Relaxed structures: Rb2SrSe2O8

In Rb2SrSe2O8, a fraction x of the Rb atoms was replaced by Cs. Every composition used one cell of 13 atoms with 2 of these sites, and the atoms and the lattice relaxed.

Rb2SrSe2O8 (R-3m), relaxed in PBEsol (VASP):
{"group": "R-3m", "cell": {"a": 5.749, "c": 21.97}, "sites": [["O", "6c", 0, 0, 0.3221], ["O", "18h", 0.0165, 0.5083, 0.2441], ["Rb", "6c", 0, 0, 0.199], ["Se", "6c", 0, 0, 0.3974], ["Sr", "3a", 0, 0, 0]]}

Rb2SrSe2O8 (R-3m), relaxed in r2SCAN (VASP):
{"group": "R-3m", "cell": {"a": 5.765, "c": 22.009}, "sites": [["O", "6c", 0, 0, 0.3228], ["O", "18h", 0.0196, 0.5098, 0.2442], ["Rb", "6c", 0, 0, 0.1983], ["Se", "6c", 0, 0, 0.3976], ["Sr", "3a", 0, 0, 0]]}

CsRbSrSe2O8 (R3m), unstable to distortion according to a learned potential, relaxed in PBEsol (VASP):
{"group": "R3m", "cell": {"a": 5.803, "c": 22.664}, "sites": [["Cs", "3a", 0, 0, 0.8024], ["O", "3a", 0, 0, 0.3211], ["O", "3a", 0, 0, 0.6781], ["O", "9b", 0.0195, 0.5097, 0.2472], ["O", "9b", 0.1763, 0.3525, 0.0852], ["Rb", "3a", 0, 0, 0.202], ["Se", "3a", 0, 0, 0.3941], ["Se", "3a", 0, 0, 0.6051], ["Sr", "3a", 0, 0, 0]]}

Cs2SrSe2O8 (R-3m), relaxed in HSE06 (VASP):
{"group": "R-3m", "cell": {"a": 5.931, "c": 23.44}, "sites": [["Cs", "6c", 0, 0, 0.2006], ["O", "6c", 0, 0, 0.3219], ["O", "18h", 0.0299, 0.515, 0.252], ["Se", "6c", 0, 0, 0.3914], ["Sr", "3a", 0, 0, 0]]}

Cs2SrSe2O8 (R-3m), relaxed in PBEsol (VASP):
{"group": "R-3m", "cell": {"a": 5.85, "c": 23.146}, "sites": [["Cs", "6c", 0, 0, 0.1996], ["O", "6c", 0, 0, 0.3211], ["O", "18h", 0.0217, 0.5108, 0.2501], ["Se", "6c", 0, 0, 0.3925], ["Sr", "3a", 0, 0, 0]]}

Cs2SrSe2O8 (R-3m), relaxed in r2SCAN (VASP):
{"group": "R-3m", "cell": {"a": 5.879, "c": 23.329}, "sites": [["Cs", "6c", 0, 0, 0.1993], ["O", "6c", 0, 0, 0.3218], ["O", "18h", 0.0253, 0.5127, 0.2508], ["Se", "6c", 0, 0, 0.3922], ["Sr", "3a", 0, 0, 0]]}
